Relaxed structures from a DFT study of these cases:
- (cyclopentadienyl)tris(dimethylamido)hafnium adsorbed on a full inhibitor layer of benzotriazole (bound by benzotriazole → C6H4N3* + ½ H2; 4.7 per nm²) on bare Cu(111)
- the reaction HfCp(NMe2)3 → Hf(C5H5)(NMe2)2* + NMe2* (HfCp(NMe2)3 = (cyclopentadienyl)tris(dimethylamido)hafnium) at a full inhibitor layer of benzotriazole (bound by benzotriazole → C6H4N3* + ½ H2; 4.7 per nm²) on bare Cu(111)
- the reaction [C6H4N3]* + HfCp(NMe2)3 → NMe2* + [C6H4N3]Hf(C5H5)(NMe2)2* (HfCp(NMe2)3 = (cyclopentadienyl)tris(dimethylamido)hafnium) at a full inhibitor layer of benzotriazole (bound by benzotriazole → C6H4N3* + ½ H2; 4.7 per nm²) on bare Cu(111)
- (cyclopentadienyl)tris(dimethylamido)hafnium adsorbed on a full inhibitor layer of benzotriazole (bound by benzotriazole → C6H4N3* + ½ H2; 4.7 per nm²), less one molecule per cell, on bare Cu(111)
- the reaction HfCp(NMe2)3 → C11H22HfN3* + H* (by C-H scission; HfCp(NMe2)3 = (cyclopentadienyl)tris(dimethylamido)hafnium) at a full inhibitor layer of benzotriazole (bound by benzotriazole → C6H4N3* + ½ H2; 4.7 per nm²), less one molecule per cell, on bare Cu(111)
- the reaction [C6H4N3]* + HfCp(NMe2)3 → NMe2* + [C6H4N3]Hf(C5H5)(NMe2)2* (HfCp(NMe2)3 = (cyclopentadienyl)tris(dimethylamido)hafnium) at a full inhibitor layer of benzotriazole (bound by benzotriazole → C6H4N3* + ½ H2; 4.7 per nm²), less one molecule per cell, on bare Cu(111)
- the reaction HfCp(NMe2)3 → Hf(C5H5)(NMe2)2* + NMe2* (HfCp(NMe2)3 = (cyclopentadienyl)tris(dimethylamido)hafnium) at a full inhibitor layer of benzotriazole (bound by benzotriazole → C6H4N3* + ½ H2; 4.7 per nm²), less one molecule per cell, on bare Cu(111)

They can include metastable forms and reference structures, such as a clean host or a free molecule. Learned potentials proposed many of the starting structures, and made any amorphous part.

A slab (C53Cu108H51HfN24), relaxed in r2SCAN+rVV10 with the first 54 atoms held:
237
Lattice="13.0813 0 0 -6.5407 11.3288 0 0 0 32.5" pbc="T T F"
Cu 2.907 0 6
Cu 7.267 0 6
Cu 11.628 0 6
Cu 0.727 1.259 6
Cu 5.087 1.259 6
Cu 9.448 1.259 6
Cu -1.454 2.518 6
Cu 2.907 2.518 6
Cu 7.267 2.518 6
Cu 0.727 3.776 6
Cu 5.087 3.776 6
Cu 9.448 3.776 6
Cu -1.454 5.035 6
Cu 2.907 5.035 6
Cu 7.267 5.035 6
Cu -3.634 6.294 6
Cu 0.727 6.294 6
Cu 5.087 6.294 6
Cu -1.454 7.553 6
Cu 2.907 7.553 6
Cu 7.267 7.553 6
Cu -3.634 8.811 6
Cu 0.727 8.811 6
Cu 5.087 8.811 6
Cu -5.814 10.07 6
Cu -1.453 10.07 6
Cu 2.907 10.07 6
Cu 1.454 0 8.056
Cu 5.814 0 8.056
Cu 10.174 0 8.056
Cu -0.727 1.259 8.056
Cu 3.634 1.259 8.056
Cu 7.994 1.259 8.056
Cu 1.454 2.518 8.056
Cu 5.814 2.518 8.056
Cu 10.174 2.518 8.056
Cu -0.727 3.776 8.056
Cu 3.634 3.776 8.056
Cu 7.994 3.776 8.056
Cu -2.907 5.035 8.056
Cu 1.454 5.035 8.056
Cu 5.814 5.035 8.056
Cu -0.727 6.294 8.056
Cu 3.634 6.294 8.056
Cu 7.994 6.294 8.056
Cu -2.907 7.553 8.056
Cu 1.454 7.553 8.056
Cu 5.814 7.553 8.056
Cu -5.087 8.811 8.056
Cu -0.727 8.811 8.056
Cu 3.634 8.811 8.056
Cu -2.907 10.07 8.056
Cu 1.454 10.07 8.056
Cu 5.814 10.07 8.056
Cu 4.336 0.004 10.138
Cu 6.523 1.226 10.106
Cu 10.919 1.247 10.113
Cu 2.176 1.265 10.102
Cu -0.012 2.487 10.119
Cu 4.367 2.505 10.138
Cu 8.71 2.514 10.085
Cu 2.174 3.771 10.073
Cu 6.531 3.766 10.067
Cu 4.364 5.009 10.098
Cu 8.732 5.022 10.095
Cu -2.199 6.26 10.087
Cu 2.153 6.297 10.107
Cu 6.546 6.308 10.104
Cu 0.004 7.525 10.111
Cu 4.325 7.539 10.079
Cu -2.205 8.793 10.081
Cu 2.167 8.794 10.147
Cu 6.54 8.777 10.091
Cu -4.356 10.059 10.103
Cu 0.007 10.05 10.091
Cu 4.33 10.068 10.121
Cu 2.175 11.306 10.069
Cu 6.53 11.308 10.097
Cu 10.908 3.745 10.175
Cu -0.033 5.038 10.152
Cu 8.713 7.54 10.159
Cu 9.451 1.257 12.036
Cu 7.299 0.033 12.119
Cu 0.709 1.182 12.129
Cu 7.235 2.511 12.074
Cu 2.928 2.634 12.112
Cu 9.351 3.679 12.143
Cu 0.716 3.76 12.08
Cu 2.926 5.057 12.066
Cu 7.267 5.053 12.057
Cu 5.093 6.299 12.083
Cu -1.475 7.527 12.053
Cu 0.632 8.697 12.143
Cu 5.078 8.777 12.081
Cu -1.457 10.04 12.07
Cu 7.238 9.998 12.062
Cu 5.077 1.148 12.2
Cu 5.12 3.861 12.172
Cu 0.697 6.204 12.245
Cu -3.624 6.295 12.152
Cu 2.974 7.566 12.178
Cu -3.567 8.837 12.178
Cu 2.878 10.078 12.192
Cu 5.058 11.216 12.161
Cu -3.674 11.317 12.176
Cu -1.422 2.533 12.255
Cu -1.475 5.054 12.255
Cu 7.21 7.506 12.282
N 1.947 0.882 13.837
N 1.51 10.566 13.83
N 2.424 2.163 13.926
N 5.595 3.16 13.933
N -2.667 5.361 13.944
N 11.663 0.436 14.017
N 5.44 1.809 14.022
N 9.522 4.316 13.963
N 2.613 7.044 14.023
N -4.09 8.636 14.032
N 0.793 9.398 13.963
N 11.9 1.777 14.085
N 1.466 6.318 14.081
N 7.822 7.944 14.122
H 9.178 1.649 14.922
N 1.679 0.355 15.011
N 9.036 4.067 15.137
H 6.027 5.771 15.069
H -1.956 10.212 15.149
C 1.661 11.047 15.098
N 5.546 1.363 15.241
C 2.467 2.457 15.239
C 5.815 3.603 15.194
C -2.582 5.779 15.245
H 4.773 8.518 15.235
N 0.507 9.114 15.189
N 5.077 11.178 15.176
N 1.076 6.07 15.3
C 2.968 7.298 15.305
H -1.097 7.372 15.321
N 7.38 7.851 15.346
C -3.767 9.01 15.287
C -1.053 2.056 15.409
H 3.204 4.488 15.397
C 8.765 0.894 15.58
H -0.506 4.16 15.584
C 5.999 4.89 15.702
C 4.027 8.03 15.849
C -2.711 9.775 15.791
C 2.011 1.301 15.921
C 2.857 3.61 15.925
C -1.776 6.732 15.868
C 5.782 2.459 16.02
C 9.624 4.957 15.986
C 1.045 10.112 15.952
C 11.828 0.832 16.092
C -0.759 3.239 16.095
C 1.983 6.682 16.112
C -4.792 8.507 16.119
C 8.742 1.071 16.945
C 6.167 4.989 17.064
C -1.863 6.804 17.242
C 4.061 8.121 17.224
C -2.698 9.983 17.151
C 1.968 1.267 17.32
C 2.804 3.557 17.297
C 1.046 10.29 17.338
H 9.166 1.978 17.359
C 5.952 2.579 17.402
C 9.517 5.069 17.376
C 11.824 0.778 17.49
C -0.762 3.164 17.471
H 6.331 5.969 17.498
C 2.034 6.788 17.507
C -4.768 8.736 17.499
H -1.905 10.586 17.579
H 4.861 8.686 17.69
C 8.189 0.107 17.814
H 1.608 0.391 17.838
H -1.244 7.526 17.762
C 6.152 3.849 17.902
H 3.108 4.423 17.87
H 8.84 4.435 17.934
H 5.924 1.707 18.042
C 2.371 2.4 17.984
H -0.535 4.056 18.042
C -2.746 5.994 17.986
C 3.081 7.512 18.041
C -3.705 9.459 17.996
H 0.603 9.553 17.995
H 5.093 11.175 18.007
H 1.28 6.322 18.129
H 7.526 8.358 18.138
C -1.033 1.96 18.161
H 8.228 0.287 18.883
H 6.303 3.977 18.968
H 2.325 2.428 19.067
H -2.776 6.108 19.064
H 3.149 7.63 19.117
H -3.647 9.656 19.062
H -1.029 1.969 19.246
H 8.283 2.612 19.529
H 4.471 5.445 19.622
H 7.932 6.796 19.648
H 6.186 6.801 19.929
H 6.409 1.158 20.319
H 4.22 2.869 20.259
C 7.154 6.949 20.41
C 8.424 2.921 20.576
H 8.827 3.935 20.572
C 4.265 5.062 20.61
H 7.219 8.003 20.726
C 4.115 3.697 20.944
H 9.181 2.252 21.012
C 6.653 1.516 21.332
N 7.181 2.864 21.321
N 7.338 6.049 21.527
H 9.45 6.221 21.481
H 7.38 0.808 21.758
C 4.09 5.825 21.789
H 5.744 1.451 21.936
H 4.162 6.9 21.866
Hf 6.222 4.458 22.159
C 8.607 6.338 22.179
C 3.849 3.614 22.33
H 8.639 7.375 22.547
H 3.691 2.71 22.9
C 3.832 4.932 22.853
H 8.773 5.668 23.024
H 3.661 5.2 23.885
H 7.736 2.399 24.005
N 6.803 4.269 24.105
H 6.005 6.162 24.564
C 7.483 3.163 24.74
C 6.484 5.31 25.058
H 8.417 3.491 25.224
H 6.865 2.697 25.524
H 7.39 5.692 25.552
H 5.805 4.956 25.851

A slab (C53Cu108H51HfN24), relaxed in r2SCAN+rVV10 with the first 54 atoms held:
237
Lattice="13.0813 0 0 -6.5407 11.3288 0 0 0 32.5" pbc="T T F"
Cu 2.907 0 6
Cu 7.267 0 6
Cu 11.628 0 6
Cu 0.727 1.259 6
Cu 5.087 1.259 6
Cu 9.448 1.259 6
Cu -1.454 2.518 6
Cu 2.907 2.518 6
Cu 7.267 2.518 6
Cu 0.727 3.776 6
Cu 5.087 3.776 6
Cu 9.448 3.776 6
Cu -1.454 5.035 6
Cu 2.907 5.035 6
Cu 7.267 5.035 6
Cu -3.634 6.294 6
Cu 0.727 6.294 6
Cu 5.087 6.294 6
Cu -1.454 7.553 6
Cu 2.907 7.553 6
Cu 7.267 7.553 6
Cu -3.634 8.811 6
Cu 0.727 8.811 6
Cu 5.087 8.811 6
Cu -5.814 10.07 6
Cu -1.453 10.07 6
Cu 2.907 10.07 6
Cu 1.454 0 8.056
Cu 5.814 0 8.056
Cu 10.174 0 8.056
Cu -0.727 1.259 8.056
Cu 3.634 1.259 8.056
Cu 7.994 1.259 8.056
Cu 1.454 2.518 8.056
Cu 5.814 2.518 8.056
Cu 10.174 2.518 8.056
Cu -0.727 3.776 8.056
Cu 3.634 3.776 8.056
Cu 7.994 3.776 8.056
Cu -2.907 5.035 8.056
Cu 1.454 5.035 8.056
Cu 5.814 5.035 8.056
Cu -0.727 6.294 8.056
Cu 3.634 6.294 8.056
Cu 7.994 6.294 8.056
Cu -2.907 7.553 8.056
Cu 1.454 7.553 8.056
Cu 5.814 7.553 8.056
Cu -5.087 8.811 8.056
Cu -0.727 8.811 8.056
Cu 3.634 8.811 8.056
Cu -2.907 10.07 8.056
Cu 1.454 10.07 8.056
Cu 5.814 10.07 8.056
Cu 4.339 0.009 10.129
Cu 10.933 1.241 10.102
Cu 2.182 1.258 10.104
Cu 6.541 1.256 10.12
Cu -0.019 2.499 10.103
Cu 4.366 2.508 10.117
Cu 8.687 2.495 10.104
Cu 6.55 3.74 10.089
Cu 2.166 3.771 10.066
Cu 4.365 5.011 10.082
Cu 8.724 4.992 10.112
Cu -2.209 6.256 10.081
Cu 2.143 6.299 10.105
Cu 6.545 6.302 10.098
Cu 0.003 7.535 10.117
Cu 4.322 7.542 10.072
Cu -2.207 8.793 10.084
Cu 2.161 8.8 10.142
Cu 6.548 8.77 10.093
Cu -4.343 10.06 10.118
Cu 0.003 10.066 10.094
Cu 4.337 10.068 10.121
Cu 2.169 11.311 10.063
Cu 6.543 11.304 10.085
Cu 10.88 3.729 10.196
Cu -0.045 5.046 10.151
Cu 8.714 7.533 10.168
Cu 9.506 1.222 12.003
Cu 2.91 5.059 12.046
Cu 7.243 5.065 12.047
Cu -1.485 7.514 12.047
Cu 7.315 0.05 12.099
Cu 0.728 1.227 12.085
Cu 5.093 1.157 12.131
Cu 2.904 2.632 12.098
Cu 0.701 3.774 12.07
Cu 5.112 3.871 12.104
Cu 5.083 6.307 12.07
Cu 5.086 8.775 12.075
Cu -1.466 10.046 12.068
Cu 7.26 10.005 12.056
Cu 9.241 3.599 12.182
Cu -1.502 5.028 12.23
Cu 9.445 6.248 12.153
Cu 2.963 7.571 12.154
Cu 0.614 8.724 12.152
Cu -3.57 8.815 12.2
Cu 2.907 10.087 12.178
Cu 5.11 11.213 12.155
Cu -3.684 11.314 12.223
Cu -1.429 2.52 12.27
Cu 0.679 6.211 12.278
Cu 7.21 7.51 12.308
N 5.681 3.185 13.815
N 5.596 1.846 13.88
N 1.714 10.499 13.863
N 12.012 0.385 14.001
N 2.274 0.85 14.005
N 2.605 2.172 13.953
N -2.768 5.255 13.957
N 2.604 7.126 14.016
N 0.826 9.463 13.972
N -0.95 1.74 14.093
N 9.51 4.173 14.063
N 1.473 6.39 14.126
N -4.071 8.591 14.071
N 7.843 7.905 14.173
H 6.093 5.796 14.949
H 10.012 1.111 15.018
C 6.007 3.619 15.049
N 5.83 1.36 15.073
H -1.142 7.365 15.077
H 4.81 8.627 15.108
C 1.918 10.935 15.133
N 5.636 11.09 15.133
N 2.199 0.397 15.229
C 2.777 2.571 15.232
H 3.331 4.663 15.162
C -2.512 5.682 15.231
N 0.461 9.225 15.193
H -1.897 10.107 15.156
N 9.241 3.89 15.322
C 3.006 7.409 15.276
C -3.709 8.923 15.327
C -0.677 1.99 15.403
N 1.132 6.162 15.367
N 7.437 7.776 15.409
H -0.327 4.135 15.601
C 6.194 4.907 15.56
C 9.291 0.61 15.651
C -1.693 6.695 15.724
C 3.147 3.798 15.788
C 4.088 8.15 15.761
C -2.632 9.665 15.816
C 6.109 2.452 15.852
C 2.54 1.435 16.038
C 1.128 10.123 15.969
C 12.41 0.733 16.056
Cu 8.264 2.403 16.115
C -0.421 3.177 16.099
C 9.879 4.815 16.095
C 2.06 6.801 16.133
C -4.71 8.403 16.176
C 6.533 4.995 16.891
C 9.284 0.762 17.052
C -1.591 6.791 17.095
C 4.186 8.259 17.132
C 6.435 2.556 17.225
C 3.31 3.836 17.155
C -2.577 9.844 17.176
H 6.71 5.975 17.318
C 12.597 0.637 17.438
C 2.71 1.491 17.427
C 1.136 10.281 17.36
H 10.032 1.403 17.513
C -0.245 3.063 17.461
C 9.962 4.939 17.483
C 2.174 6.929 17.523
H -0.951 7.559 17.51
H 3.622 4.761 17.621
C -4.642 8.601 17.562
H 5.009 8.826 17.551
H -1.776 10.444 17.591
C 6.661 3.848 17.706
H 6.396 1.691 17.875
H 6.067 11.002 17.932
C 1.94 11.266 17.886
H 2.529 0.621 18.043
C 3.108 2.696 17.962
H -0.036 3.957 18.036
C -2.299 5.939 17.963
C 3.245 7.659 17.999
C -3.565 9.319 18.042
H 0.551 9.621 17.989
C -0.297 1.817 18.127
H 9.429 4.266 18.143
H 1.458 6.46 18.188
H 7.676 8.208 18.224
H 6.911 3.983 18.753
H 8.517 0.09 18.96
H 3.262 2.778 19.033
H -2.192 6.073 19.033
H 3.372 7.784 19.069
H -3.477 9.504 19.108
H -0.138 1.792 19.199
H 8.969 2.48 19.483
H -0.693 11.035 19.455
H 10.488 0.509 19.923
H 6.003 2.305 20.076
C 5.578 0.144 20.404
H 0.639 9.107 20.47
C 8.914 2.523 20.583
C 5.675 1.518 20.737
H 8.019 3.084 20.855
H 9.783 3.107 20.921
C 10.208 0.569 20.986
H 2.082 8.228 20.975
N 8.911 1.201 21.172
C 1.151 8.687 21.337
H 3.665 10.887 21.393
H 11 1.144 21.488
C -1.465 10.787 21.532
H -1.638 9.724 21.605
H 0.527 7.873 21.739
C 5.23 1.681 22.067
Hf 7.385 0.325 22.216
N 1.426 9.701 22.334
C 4.864 0.407 22.561
H 5.187 2.61 22.617
H 3.127 8.709 23.105
C 2.165 9.126 23.442
H 4.484 0.196 23.55
H 9.343 2.355 23.58
H 1.609 8.301 23.913
N 7.819 1.012 24.084
H 2.371 9.88 24.202
C 8.758 2.051 24.448
H 8.249 2.941 24.85
H -0.14 11.066 24.978
C 7.055 0.575 25.234
H 9.454 1.704 25.227
H 6.429 1.379 25.652
H 7.719 0.229 26.041

A slab (C47Cu108H47HfN21), relaxed in r2SCAN+rVV10 with the first 54 atoms held:
224
Lattice="13.0813 0 0 -6.5407 11.3288 0 0 0 32.5" pbc="T T F"
Cu 2.907 0 6
Cu 7.267 0 6
Cu 11.628 0 6
Cu 0.727 1.259 6
Cu 5.087 1.259 6
Cu 9.448 1.259 6
Cu -1.454 2.518 6
Cu 2.907 2.518 6
Cu 7.267 2.518 6
Cu 0.727 3.776 6
Cu 5.087 3.776 6
Cu 9.448 3.776 6
Cu -1.454 5.035 6
Cu 2.907 5.035 6
Cu 7.267 5.035 6
Cu -3.634 6.294 6
Cu 0.727 6.294 6
Cu 5.087 6.294 6
Cu -1.454 7.553 6
Cu 2.907 7.553 6
Cu 7.267 7.553 6
Cu -3.634 8.811 6
Cu 0.727 8.811 6
Cu 5.087 8.811 6
Cu -5.814 10.07 6
Cu -1.453 10.07 6
Cu 2.907 10.07 6
Cu 1.454 0 8.056
Cu 5.814 0 8.056
Cu 10.174 0 8.056
Cu -0.727 1.259 8.056
Cu 3.634 1.259 8.056
Cu 7.994 1.259 8.056
Cu 1.454 2.518 8.056
Cu 5.814 2.518 8.056
Cu 10.174 2.518 8.056
Cu -0.727 3.776 8.056
Cu 3.634 3.776 8.056
Cu 7.994 3.776 8.056
Cu -2.907 5.035 8.056
Cu 1.454 5.035 8.056
Cu 5.814 5.035 8.056
Cu -0.727 6.294 8.056
Cu 3.634 6.294 8.056
Cu 7.994 6.294 8.056
Cu -2.907 7.553 8.056
Cu 1.454 7.553 8.056
Cu 5.814 7.553 8.056
Cu -5.087 8.811 8.056
Cu -0.727 8.811 8.056
Cu 3.634 8.811 8.056
Cu -2.907 10.07 8.056
Cu 1.454 10.07 8.056
Cu 5.814 10.07 8.056
Cu 4.368 0.001 10.107
Cu 2.179 1.247 10.067
Cu 6.53 1.22 10.13
Cu 10.911 1.255 10.115
Cu -0.027 2.502 10.08
Cu 4.38 2.506 10.135
Cu 8.702 2.53 10.09
Cu 2.19 3.776 10.103
Cu 6.511 3.77 10.087
Cu -0.037 5.013 10.102
Cu 8.709 5.014 10.087
Cu -2.192 6.256 10.084
Cu 2.193 6.275 10.103
Cu 0.004 7.544 10.087
Cu 4.351 7.537 10.07
Cu 8.707 7.543 10.123
Cu -2.201 8.793 10.082
Cu 2.174 8.798 10.134
Cu 6.552 8.779 10.107
Cu -4.357 10.043 10.091
Cu 0.018 10.049 10.109
Cu 4.331 10.078 10.114
Cu 2.172 11.319 10.072
Cu 6.524 11.305 10.086
Cu 10.895 3.752 10.185
Cu 4.353 5.018 10.18
Cu 6.51 6.309 10.151
Cu 9.439 1.291 12.041
Cu 0.77 1.242 12.055
Cu 2.894 2.466 12.096
Cu 7.238 2.5 12.086
Cu 0.711 3.74 12.071
Cu 7.23 5.036 12.077
Cu 0.719 6.242 12.071
Cu 9.435 6.27 12.066
Cu -1.474 7.521 12.062
Cu 2.926 7.59 12.113
Cu 5.102 8.829 12.051
Cu -1.44 10.03 12.07
Cu -5.808 10.059 12.091
Cu -3.651 11.315 12.096
Cu 7.302 0.002 12.169
Cu 5.064 1.136 12.223
Cu -1.425 2.522 12.239
Cu 9.346 3.731 12.182
Cu 5.089 3.809 12.224
Cu 2.81 4.924 12.225
Cu -1.409 5.07 12.244
Cu 5.072 6.339 12.217
Cu 0.655 8.666 12.177
Cu -3.57 8.842 12.17
Cu 2.912 10.108 12.169
Cu 5.065 11.275 12.161
Cu 7.237 7.518 12.27
N 3.846 6.802 13.82
N 1.699 10.46 13.836
N 11.953 0.449 14.032
N -0.824 1.782 14.014
N 5.414 3.123 14.039
N 9.753 4.23 14.015
N 2.994 5.739 14.031
N -3.998 8.484 14.02
N 1.041 9.259 14
N 5.304 1.767 14.061
N -2.199 4.988 14.05
N 7.956 7.732 14.122
H 0.834 4.031 14.844
H 5.31 9.109 14.754
N 6.181 11.091 14.843
H 9.395 1.556 14.893
C 0.225 1.931 14.876
C 3.938 7.442 15.027
H -1.827 10.017 15.13
C 1.87 10.956 15.098
N 5.45 1.253 15.25
C 1.029 3.029 15.207
N 9.195 4.067 15.181
N 2.546 5.688 15.244
N 0.8 8.972 15.236
C 5.651 3.5 15.319
H 5.934 5.659 15.31
C -3.591 8.745 15.282
C 0.498 0.648 15.402
C -2.025 5.334 15.35
N 7.617 7.488 15.358
C 4.67 8.553 15.427
H -0.253 6.602 15.453
C 8.978 0.813 15.563
C -2.522 9.498 15.779
C 5.869 4.752 15.897
C 3.123 6.725 15.922
C 2.106 2.775 16.035
C -1.055 6.112 15.992
C 1.296 10.012 15.973
C 5.66 2.311 16.084
C 9.984 4.743 16.062
C -4.528 8.111 16.131
C 1.556 0.419 16.287
H 2.765 3.597 16.281
C 2.361 1.495 16.574
H -4.81 10.766 16.703
C 4.576 8.91 16.755
C 8.946 1.014 16.926
H 5.135 9.773 17.102
H 3.217 1.362 17.224
C -2.423 9.584 17.15
H 9.353 1.933 17.33
C 6.05 4.777 17.262
C 3.039 7.088 17.27
C 9.862 4.9 17.447
C -1.194 6.255 17.356
C 1.279 10.224 17.354
C 5.844 2.354 17.472
C -4.411 8.214 17.522
H -1.617 10.169 17.579
H -1.532 2.765 17.668
H 6.216 5.732 17.749
C 3.782 8.181 17.666
C 8.383 0.068 17.81
H 0.095 2.106 17.891
H -0.471 6.861 17.891
H 11.776 1.039 18.017
C 6.029 3.597 18.041
H 0.848 4.492 18.003
H 9.03 4.458 17.982
H 2.431 6.524 17.965
C -3.351 8.951 18.009
H 0.849 9.49 18.024
H 5.848 1.445 18.06
C -2.251 5.652 18.075
H 7.956 7.734 18.18
C -0.934 2.05 18.253
H 3.209 3.383 18.641
H 3.75 8.497 18.702
H 8.391 0.283 18.873
C 1.342 4.549 18.962
H 6.167 3.677 19.114
H -2.312 5.806 19.147
H -3.226 9.058 19.08
H 3.49 0.333 19.27
C 2.582 3.964 19.3
H -5.305 10.703 19.267
N -0.995 2.315 19.677
H 10.035 2.833 19.699
H 10.381 1.128 20.026
C 0.852 5.218 20.115
C 3.269 0.803 20.242
C 10.751 2.154 20.193
H -0.084 5.752 20.183
H 3.853 1.72 20.313
C -5.434 11.151 20.263
N 1.856 1.065 20.392
H -6.501 11.321 20.421
Hf 0.751 2.768 20.627
C 2.857 4.264 20.655
H 3.631 0.111 21.018
H -5.097 10.408 21.003
H 3.724 3.947 21.217
C 1.792 5.043 21.158
H 10.725 2.35 21.266
H 1.698 5.414 22.167
H -0.874 4.529 22.444
N 0.14 2.688 22.571
H 1.029 0.857 23.07
C -0.616 3.761 23.179
C 0.454 1.658 23.537
H -1.56 3.391 23.606
H -0.459 1.22 23.968
H -0.061 4.25 23.996
H 1.046 2.056 24.377
